Relaxed structures from a DFT study of Ti on Ru's site at the prismatic ⟨a⟩ edge dislocation in Ru (P63/mmc)

They can include metastable forms and reference structures, such as a clean host or a free molecule. Learned potentials proposed many of the starting structures, and made any amorphous part.

The defect in the dipole's cell (Ru647Ti), relaxed in PBEsol with the first 426 atoms held:
648
Lattice="36.5623 0 0 1.2785 27.9945 0 0 0 8.4954" pbc="T T T"
Ru 19.19 1.385 0.001
Ru 16.396 1.511 0.001
Ru 13.59 1.647 0.001
Ru 35.95 1.571 0.001
Ru 2.203 1.706 0.001
Ru 5.069 1.844 0.001
Ru 10.767 1.772 0.001
Ru 7.897 1.909 0.001
Ru 20.654 3.629 0.001
Ru 23.401 3.554 0.001
Ru 17.89 3.741 0.001
Ru 31.65 3.666 0.001
Ru 34.426 3.784 0.001
Ru 0.657 3.914 0.001
Ru 15.121 3.865 0.001
Ru 12.313 3.998 0.001
Ru 3.474 4.056 0.001
Ru 9.509 4.143 0.001
Ru 6.395 4.243 0.001
Ru 22.066 5.915 0.001
Ru 24.777 5.869 0.001
Ru 27.488 5.876 0.001
Ru 30.207 5.932 0.001
Ru 19.352 6 0.001
Ru 32.933 6.026 0.001
Ru 16.627 6.112 0.001
Ru 35.669 6.143 0.001
Ru 13.882 6.231 0.001
Ru 1.887 6.271 0.001
Ru 4.671 6.44 0
Ru 8.126 6.424 0.002
Ru 11.076 6.373 0.001
Ru 23.445 8.224 0.001
Ru 26.122 8.202 0.002
Ru 28.802 8.229 0.001
Ru 20.774 8.295 0.001
Ru 31.477 8.304 0.001
Ru 18.115 8.397 0.001
Ru 34.137 8.417 0.001
Ru 15.479 8.521 0.001
Ru 36.764 8.554 0.001
Ru 2.775 8.739 0.001
Ru 12.884 8.674 0.001
Ru 5.314 8.927 0
Ru 10.343 8.872 0.001
Ru 7.816 8.973 0
Ru 24.787 10.545 0.002
Ru 27.44 10.544 0.001
Ru 22.142 10.601 0.001
Ru 30.089 10.6 0.002
Ru 19.509 10.702 0.001
Ru 32.725 10.705 0.001
Ru 16.89 10.828 0.001
Ru 35.343 10.842 0.001
Ru 1.378 11.002 0.001
Ru 14.286 10.968 0.001
Ru 11.699 11.111 0
Ru 3.963 11.15 0
Ru 9.12 11.232 0
Ru 6.54 11.268 0
Ru 20.863 13.015 0.002
Ru 18.256 13.143 0.001
Ru 15.657 13.281 0.001
Ru 36.562 13.297 0.001
Ru 2.6 13.446 0.001
Ru 13.059 13.422 0.001
Ru 10.453 13.534 0
Ru 5.211 13.555 0
Ru 7.834 13.588 0
Ru 19.609 15.453 0.001
Ru 17.01 15.596 0.001
Ru 1.245 15.732 0.001
Ru 14.404 15.726 0.001
Ru 3.868 15.844 0.001
Ru 11.784 15.834 0.001
Ru 6.508 15.903 0
Ru 9.151 15.898 0
Ru 18.384 17.911 0.001
Ru 15.769 18.034 0.001
Ru 2.503 18.141 0.001
Ru 13.133 18.141 0.001
Ru 5.159 18.216 0.001
Ru 7.822 18.243 0
Ru 10.483 18.217 0.001
Ru 17.189 20.329 0.001
Ru 14.523 20.439 0.001
Ru 3.776 20.514 0.001
Ru 11.845 20.524 0.001
Ru 6.469 20.566 0.001
Ru 9.158 20.57 0.001
Ru 15.982 22.708 0.001
Ru 13.249 22.813 0.001
Ru 5.077 22.868 0.001
Ru 7.804 22.904 0.001
Ru 10.526 22.884 0.001
Ru 17.467 24.945 0.001
Ru 3.651 25.136 0.001
Ru 14.694 25.067 0.001
Ru 6.417 25.216 0.001
Ru 9.171 25.229 0.001
Ru 11.925 25.176 0.001
Ru 18.981 27.157 0.001
Ru 16.175 27.292 0.001
Ru 2.173 27.36 0.001
Ru 13.38 27.418 0.001
Ru 4.981 27.483 0.001
Ru 10.567 27.534 0.001
Ru 7.786 27.562 0.001
Ru 17.763 0.703 2.125
Ru 14.957 0.839 2.125
Ru 0.827 0.902 2.125
Ru 3.659 1.037 2.125
Ru 12.157 0.965 2.125
Ru 6.496 1.134 2.125
Ru 9.307 1.102 2.125
Ru 22.014 2.82 2.125
Ru 19.245 2.928 2.125
Ru 16.472 3.05 2.125
Ru 33.07 2.978 2.125
Ru 35.86 3.106 2.125
Ru 2.108 3.243 2.125
Ru 13.678 3.187 2.125
Ru 10.872 3.315 2.124
Ru 4.968 3.399 2.125
Ru 7.934 3.515 2.124
Ru 23.413 5.112 2.125
Ru 26.134 5.093 2.125
Ru 28.861 5.13 2.125
Ru 20.689 5.183 2.125
Ru 31.595 5.213 2.125
Ru 17.957 5.288 2.125
Ru 34.339 5.323 2.125
Ru 0.541 5.446 2.125
Ru 15.217 5.404 2.125
Ru 12.43 5.527 2.125
Ru 3.346 5.568 2.125
Ru 6.318 5.638 2.125
Ru 9.603 5.611 2.124
Ru 24.779 7.427 2.125
Ru 27.469 7.432 2.125
Ru 22.092 7.472 2.125
Ru 30.161 7.484 2.125
Ru 19.414 7.556 2.125
Ru 32.845 7.577 2.125
Ru 16.748 7.666 2.125
Ru 35.508 7.695 2.125
Ru 1.57 7.84 2.125
Ru 14.112 7.795 2.125
Ru 4.108 8.04 2.125
Ru 6.596 8.019 2.122
Ru 11.534 7.96 2.124
Ru 9.025 8.075 2.125
Ru 23.453 9.779 2.125
Ru 26.115 9.755 2.125
Ru 28.778 9.782 2.125
Ru 20.803 9.855 2.125
Ru 31.433 9.858 2.125
Ru 18.169 9.961 2.125
Ru 34.069 9.974 2.125
Ru 15.552 10.085 2.125
Ru 36.681 10.11 2.125
Ru 12.957 10.219 2.124
Ru 2.706 10.267 2.124
Ru 5.28 10.43 2.124
Ru 10.38 10.374 2.124
Ru 7.823 10.495 2.124
Ru 22.152 12.162 2.125
Ru 19.533 12.269 2.125
Ru 16.926 12.399 2.125
Ru 35.298 12.409 2.125
Ru 14.328 12.541 2.125
Ru 1.331 12.571 2.125
Ru 3.927 12.704 2.124
Ru 11.735 12.678 2.124
Ru 6.529 12.803 2.124
Ru 9.135 12.777 2.124
Ru 20.877 14.573 2.125
Ru 18.28 14.714 2.125
Ru 15.679 14.852 2.125
Ru 2.579 14.997 2.124
Ru 13.073 14.981 2.124
Ru 5.198 15.096 2.124
Ru 7.83 15.126 2.124
Ru 10.457 15.081 2.124
Ru 17.046 17.167 2.125
Ru 14.427 17.294 2.125
Ru 3.847 17.399 2.124
Ru 11.796 17.395 2.124
Ru 6.497 17.454 2.124
Ru 9.149 17.451 2.124
Ru 18.457 19.474 2.125
Ru 15.822 19.598 2.125
Ru 13.163 19.7 2.124
Ru 5.136 19.769 2.124
Ru 7.815 19.795 2.124
Ru 10.493 19.772 2.124
Ru 17.312 21.883 2.125
Ru 14.585 21.995 2.125
Ru 3.73 22.066 2.125
Ru 6.45 22.121 2.124
Ru 9.16 22.127 2.124
Ru 11.872 22.081 2.124
Ru 16.049 24.255 2.125
Ru 5.052 24.422 2.124
Ru 10.537 24.442 2.125
Ru 13.284 24.367 2.125
Ru 7.796 24.463 2.124
Ru 17.544 26.485 2.125
Ru 14.748 26.611 2.125
Ru 3.606 26.682 2.125
Ru 11.949 26.733 2.125
Ru 6.4 26.777 2.125
Ru 9.174 26.795 2.124
Ru 19.19 1.385 4.249
Ru 16.396 1.511 4.249
Ru 13.59 1.647 4.249
Ru 35.95 1.571 4.249
Ru 2.203 1.706 4.249
Ru 5.069 1.844 4.248
Ru 10.767 1.772 4.249
Ru 7.897 1.909 4.248
Ru 20.654 3.629 4.249
Ru 23.401 3.554 4.249
Ru 17.89 3.741 4.249
Ru 31.65 3.666 4.249
Ru 34.426 3.784 4.249
Ru 0.657 3.914 4.249
Ru 15.121 3.864 4.249
Ru 12.313 3.998 4.249
Ru 3.474 4.056 4.248
Ru 9.509 4.143 4.249
Ru 6.395 4.243 4.249
Ru 22.066 5.915 4.249
Ru 24.777 5.869 4.249
Ru 27.488 5.876 4.249
Ru 30.207 5.932 4.249
Ru 19.352 6 4.249
Ru 32.933 6.026 4.249
Ru 16.627 6.112 4.249
Ru 35.669 6.143 4.249
Ru 13.882 6.231 4.248
Ru 1.887 6.271 4.248
Ru 4.671 6.439 4.248
Ru 8.126 6.424 4.25
Ru 11.076 6.373 4.249
Ru 23.445 8.224 4.249
Ru 26.122 8.202 4.249
Ru 28.802 8.229 4.249
Ru 20.774 8.295 4.249
Ru 31.477 8.304 4.249
Ru 18.115 8.397 4.249
Ru 34.137 8.417 4.249
Ru 15.479 8.521 4.249
Ru 36.764 8.554 4.249
Ru 2.775 8.739 4.248
Ru 12.884 8.674 4.248
Ru 5.314 8.927 4.248
Ru 10.343 8.872 4.249
Ru 7.816 8.973 4.247
Ru 24.787 10.545 4.249
Ru 27.44 10.544 4.249
Ru 22.142 10.601 4.249
Ru 30.089 10.6 4.249
Ru 19.509 10.702 4.249
Ru 32.725 10.705 4.249
Ru 16.89 10.828 4.249
Ru 35.343 10.842 4.249
Ru 1.378 11.002 4.248
Ru 14.286 10.968 4.249
Ru 11.699 11.111 4.248
Ru 3.963 11.15 4.248
Ru 9.12 11.232 4.248
Ru 6.54 11.268 4.248
Ru 20.863 13.015 4.249
Ru 18.256 13.143 4.249
Ru 15.657 13.281 4.249
Ru 36.562 13.297 4.249
Ru 2.6 13.446 4.248
Ru 13.059 13.422 4.248
Ru 10.453 13.534 4.248
Ru 5.211 13.555 4.248
Ru 7.834 13.588 4.248
Ru 19.609 15.453 4.249
Ru 17.01 15.596 4.249
Ru 1.245 15.732 4.248
Ru 14.404 15.726 4.248
Ru 3.868 15.844 4.248
Ru 11.784 15.834 4.248
Ru 6.508 15.903 4.248
Ru 9.151 15.898 4.248
Ru 18.384 17.911 4.249
Ru 15.769 18.034 4.249
Ru 2.503 18.141 4.248
Ru 13.133 18.141 4.248
Ru 5.159 18.216 4.248
Ru 7.822 18.243 4.248
Ru 10.483 18.217 4.248
Ru 17.189 20.329 4.249
Ru 14.523 20.439 4.248
Ru 3.776 20.514 4.248
Ru 11.845 20.524 4.248
Ru 6.469 20.566 4.248
Ru 9.158 20.57 4.248
Ru 15.982 22.708 4.249
Ru 13.249 22.813 4.248
Ru 5.077 22.868 4.248
Ru 7.804 22.904 4.248
Ru 10.526 22.884 4.248
Ru 17.467 24.945 4.249
Ru 3.651 25.136 4.249
Ru 14.694 25.067 4.249
Ru 6.417 25.216 4.248
Ru 9.171 25.229 4.248
Ru 11.925 25.176 4.248
Ru 18.981 27.157 4.249
Ru 16.175 27.292 4.249
Ru 2.173 27.36 4.249
Ru 13.38 27.418 4.249
Ru 4.981 27.483 4.249
Ru 10.567 27.534 4.248
Ru 7.786 27.562 4.248
Ru 17.763 0.703 6.373
Ru 14.957 0.839 6.372
Ru 0.827 0.902 6.372
Ru 3.659 1.037 6.372
Ru 12.157 0.965 6.373
Ru 6.496 1.134 6.372
Ru 9.307 1.102 6.372
Ru 22.014 2.82 6.373
Ru 19.245 2.928 6.373
Ru 16.472 3.05 6.373
Ru 33.07 2.978 6.373
Ru 35.86 3.106 6.372
Ru 2.108 3.243 6.372
Ru 13.678 3.187 6.373
Ru 10.872 3.315 6.372
Ru 4.968 3.399 6.372
Ru 7.934 3.515 6.372
Ru 23.413 5.112 6.373
Ru 26.134 5.093 6.373
Ru 28.861 5.13 6.373
Ru 20.689 5.183 6.373
Ru 31.595 5.213 6.373
Ru 17.957 5.288 6.373
Ru 34.339 5.323 6.372
Ru 0.541 5.446 6.372
Ru 15.217 5.404 6.373
Ru 12.43 5.527 6.373
Ru 3.346 5.568 6.373
Ru 6.318 5.638 6.373
Ru 9.602 5.611 6.372
Ru 24.779 7.427 6.373
Ru 27.469 7.432 6.373
Ru 22.092 7.472 6.373
Ru 30.161 7.484 6.373
Ru 19.414 7.556 6.373
Ru 32.845 7.577 6.372
Ru 16.748 7.666 6.373
Ru 35.508 7.695 6.373
Ru 1.57 7.84 6.373
Ru 14.112 7.795 6.372
Ru 4.108 8.04 6.372
Ru 6.596 8.019 6.37
Ru 11.534 7.96 6.372
Ru 9.025 8.075 6.372
Ru 23.453 9.779 6.373
Ru 26.115 9.755 6.373
Ru 28.778 9.782 6.373
Ru 20.803 9.855 6.373
Ru 31.433 9.858 6.373
Ru 18.169 9.961 6.373
Ru 34.069 9.974 6.373
Ru 15.552 10.085 6.372
Ru 36.681 10.11 6.372
Ru 12.957 10.219 6.372
Ru 2.706 10.267 6.372
Ru 5.28 10.43 6.371
Ru 10.38 10.374 6.372
Ru 7.823 10.495 6.371
Ru 22.152 12.162 6.373
Ru 19.533 12.269 6.373
Ru 16.926 12.399 6.372
Ru 35.298 12.409 6.372
Ru 14.328 12.541 6.372
Ru 1.331 12.571 6.372
Ru 3.927 12.704 6.372
Ru 11.735 12.678 6.372
Ru 6.529 12.803 6.371
Ru 9.135 12.777 6.371
Ru 20.877 14.573 6.373
Ru 18.28 14.714 6.372
Ru 15.679 14.852 6.372
Ru 2.579 14.997 6.372
Ru 13.073 14.981 6.372
Ru 5.198 15.096 6.371
Ru 7.83 15.126 6.372
Ru 10.457 15.081 6.371
Ru 17.046 17.167 6.372
Ru 14.427 17.294 6.372
Ru 3.847 17.399 6.372
Ru 11.796 17.395 6.372
Ru 6.497 17.454 6.372
Ru 9.149 17.451 6.372
Ru 18.457 19.474 6.373
Ru 15.822 19.598 6.372
Ru 13.163 19.7 6.372
Ru 5.136 19.769 6.372
Ru 7.815 19.795 6.372
Ru 10.493 19.772 6.372
Ru 17.312 21.883 6.372
Ru 14.585 21.995 6.372
Ru 3.73 22.066 6.372
Ru 6.45 22.121 6.372
Ru 9.16 22.127 6.372
Ru 11.872 22.081 6.372
Ru 16.049 24.255 6.372
Ru 5.052 24.422 6.372
Ru 10.537 24.442 6.372
Ru 13.284 24.367 6.372
Ru 7.796 24.463 6.372
Ru 17.544 26.485 6.372
Ru 14.748 26.611 6.372
Ru 3.606 26.682 6.372
Ru 11.949 26.733 6.372
Ru 6.4 26.777 6.372
Ru 9.174 26.795 6.372
Ru 24.765 1.204 0.001
Ru 27.535 1.217 0.001
Ru 21.98 1.272 0.002
Ru 30.326 1.306 0.001
Ru 33.131 1.436 0.002
Ru 26.143 3.534 0.001
Ru 28.888 3.573 0.002
Ru 23.479 12.918 0.002
Ru 26.106 12.872 0.002
Ru 28.739 12.898 0.001
Ru 31.359 12.997 0.001
Ru 33.965 13.137 0.001
Ru 24.804 15.225 0.001
Ru 27.412 15.19 0.002
Ru 22.203 15.32 0.001
Ru 30.014 15.285 0
Ru 32.611 15.422 0.001
Ru 35.203 15.586 0.001
Ru 26.128 17.504 0.001
Ru 23.565 17.632 0.001
Ru 28.67 17.555 0.001
Ru 31.24 17.717 0.004
Ru 20.986 17.778 0.001
Ru 33.825 17.881 0.001
Ru 36.434 18.024 0.002
Ru 22.418 20.05 0.003
Ru 32.38 20.147 0.001
Ru 19.829 20.2 0.001
Ru 1.094 20.422 0.001
Ru 24.322 22.384 0.001
Ru 21.491 22.473 0.002
Ru 33.39 22.55 -0.001
Ru 18.719 22.591 0.001
Ru 36.162 22.675 0.001
Ru 2.342 22.786 0.001
Ru 28.938 24.539 0.015
Ru 23.063 24.686 0.004
Ru 31.811 24.745 0
Ru 20.248 24.813 0.001
Ru 34.635 24.887 0.003
Ru 37.428 25.021 0.001
Ru 27.438 26.86 0.003
Ru 30.259 26.945 0.002
Ru 21.773 27.033 0.001
Ru 33.106 27.086 0.002
Ru 35.918 27.227 0
Ru 27.377 19.998 0.051
Ru 26.152 0.435 2.125
Ru 23.361 0.474 2.125
Ru 28.944 0.504 2.125
Ru 20.555 0.581 2.125
Ru 31.757 0.626 2.125
Ru 34.574 0.768 2.125
Ru 24.769 2.769 2.125
Ru 27.522 2.78 2.125
Ru 30.287 2.857 2.125
Ru 24.785 12.099 2.125
Ru 27.429 12.094 2.125
Ru 30.069 12.152 2.125
Ru 32.693 12.264 2.125
Ru 26.105 14.413 2.125
Ru 28.729 14.436 2.126
Ru 23.485 14.464 2.125
Ru 31.34 14.546 2.125
Ru 33.94 14.697 2.125
Ru 36.537 14.857 2.125
Ru 27.409 16.728 2.126
Ru 24.825 16.772 2.125
Ru 29.986 16.828 2.126
Ru 22.245 16.889 2.125
Ru 19.654 17.03 2.125
Ru 32.568 16.994 2.125
Ru 35.163 17.149 2.125
Ru 1.214 17.294 2.125
Ru 26.145 19.011 2.125
Ru 23.611 19.141 2.125
Ru 28.675 19.069 2.126
Ru 31.18 19.248 2.125
Ru 21.061 19.325 2.125
Ru 33.748 19.435 2.125
Ru 36.368 19.582 2.125
Ru 2.461 19.694 2.125
Ru 25.708 21.532 2.123
Ru 22.846 21.641 2.125
Ti 28.996 21.627 2.125
Ru 32.105 21.685 2.126
Ru 20.048 21.763 2.125
Ru 34.824 21.858 2.125
Ru 1.006 21.971 2.125
Ru 27.385 23.801 2.125
Ru 24.431 23.868 2.125
Ru 30.454 23.892 2.126
Ru 21.607 24.003 2.125
Ru 18.816 24.13 2.125
Ru 33.261 24.08 2.125
Ru 36.075 24.213 2.125
Ru 2.286 24.333 2.125
Ru 25.996 26.122 2.125
Ru 28.866 26.125 2.125
Ru 23.16 26.235 2.125
Ru 31.712 26.278 2.125
Ru 20.341 26.351 2.125
Ru 34.551 26.423 2.125
Ru 37.358 26.559 2.125
Ru 24.764 1.204 4.25
Ru 27.535 1.217 4.249
Ru 21.98 1.272 4.248
Ru 30.326 1.306 4.249
Ru 33.131 1.436 4.248
Ru 26.143 3.534 4.249
Ru 28.888 3.573 4.249
Ru 23.479 12.918 4.249
Ru 26.106 12.872 4.248
Ru 28.739 12.898 4.25
Ru 31.359 12.997 4.249
Ru 33.965 13.137 4.248
Ru 24.804 15.225 4.25
Ru 27.412 15.19 4.249
Ru 22.203 15.32 4.249
Ru 32.611 15.422 4.249
Ru 35.203 15.586 4.249
Ru 26.128 17.504 4.25
Ru 23.564 17.632 4.25
Ru 31.24 17.717 4.247
Ru 20.986 17.778 4.249
Ru 33.825 17.881 4.249
Ru 36.434 18.024 4.248
Ru 27.377 19.997 4.2
Ru 22.418 20.05 4.247
Ru 32.38 20.147 4.249
Ru 19.829 20.2 4.249
Ru 1.094 20.422 4.249
Ru 24.321 22.384 4.249
Ru 21.491 22.473 4.248
Ru 18.719 22.59 4.249
Ru 36.162 22.675 4.249
Ru 2.342 22.786 4.249
Ru 28.937 24.539 4.235
Ru 23.063 24.686 4.246
Ru 20.248 24.813 4.249
Ru 34.635 24.887 4.248
Ru 37.428 25.021 4.25
Ru 27.438 26.86 4.247
Ru 30.259 26.945 4.249
Ru 21.774 27.033 4.248
Ru 33.106 27.086 4.248
Ru 35.918 27.227 4.25
Ru 30.014 15.285 4.25
Ru 28.67 17.555 4.251
Ru 24.934 19.899 4.254
Ru 29.849 19.955 4.295
Ru 34.998 20.301 4.252
Ru 27.438 22.389 4.276
Ru 30.598 22.391 4.26
Ru 33.39 22.55 4.251
Ru 25.916 24.54 4.262
Ru 31.812 24.745 4.251
Ru 24.604 26.92 4.253
Ru 26.153 0.433 6.373
Ru 23.358 0.478 6.373
Ru 28.946 0.505 6.373
Ru 20.555 0.582 6.373
Ru 31.761 0.631 6.373
Ru 34.574 0.769 6.373
Ru 24.77 2.769 6.373
Ru 27.523 2.781 6.373
Ru 30.287 2.857 6.373
Ru 24.785 12.1 6.373
Ru 27.429 12.094 6.373
Ru 30.069 12.152 6.373
Ru 32.692 12.264 6.373
Ru 26.104 14.409 6.373
Ru 28.729 14.439 6.373
Ru 23.485 14.464 6.373
Ru 31.34 14.547 6.373
Ru 33.941 14.695 6.373
Ru 36.537 14.857 6.373
Ru 27.404 16.722 6.373
Ru 24.825 16.773 6.373
Ru 29.983 16.838 6.373
Ru 22.244 16.889 6.373
Ru 19.654 17.03 6.373
Ru 32.566 16.988 6.373
Ru 35.162 17.151 6.373
Ru 1.214 17.293 6.372
Ru 26.15 19.017 6.373
Ru 23.609 19.14 6.373
Ru 28.62 19.065 6.373
Ru 31.185 19.235 6.373
Ru 21.064 19.327 6.373
Ru 33.746 19.437 6.373
Ru 36.369 19.58 6.373
Ru 2.463 19.694 6.372
Ru 25.697 21.536 6.372
Ru 22.849 21.641 6.373
Ru 29.215 21.57 6.375
Ru 32.062 21.705 6.373
Ru 20.047 21.764 6.373
Ru 34.829 21.857 6.373
Ru 1.006 21.972 6.373
Ru 27.464 23.793 6.372
Ru 24.406 23.868 6.372
Ru 30.446 23.925 6.373
Ru 21.613 24.003 6.372
Ru 18.814 24.13 6.372
Ru 33.268 24.081 6.373
Ru 36.072 24.214 6.373
Ru 2.287 24.333 6.372
Ru 26.014 26.121 6.373
Ru 28.862 26.129 6.373
Ru 23.158 26.232 6.372
Ru 31.717 26.285 6.373
Ru 20.342 26.351 6.372
Ru 34.546 26.422 6.373
Ru 37.359 26.559 6.373
Ru 24.934 19.899 8.492
Ru 29.849 19.954 8.452
Ru 34.998 20.301 8.493
Ru 27.436 22.39 8.47
Ru 30.599 22.392 8.485
Ru 25.915 24.54 8.485
Ru 24.604 26.92 8.493
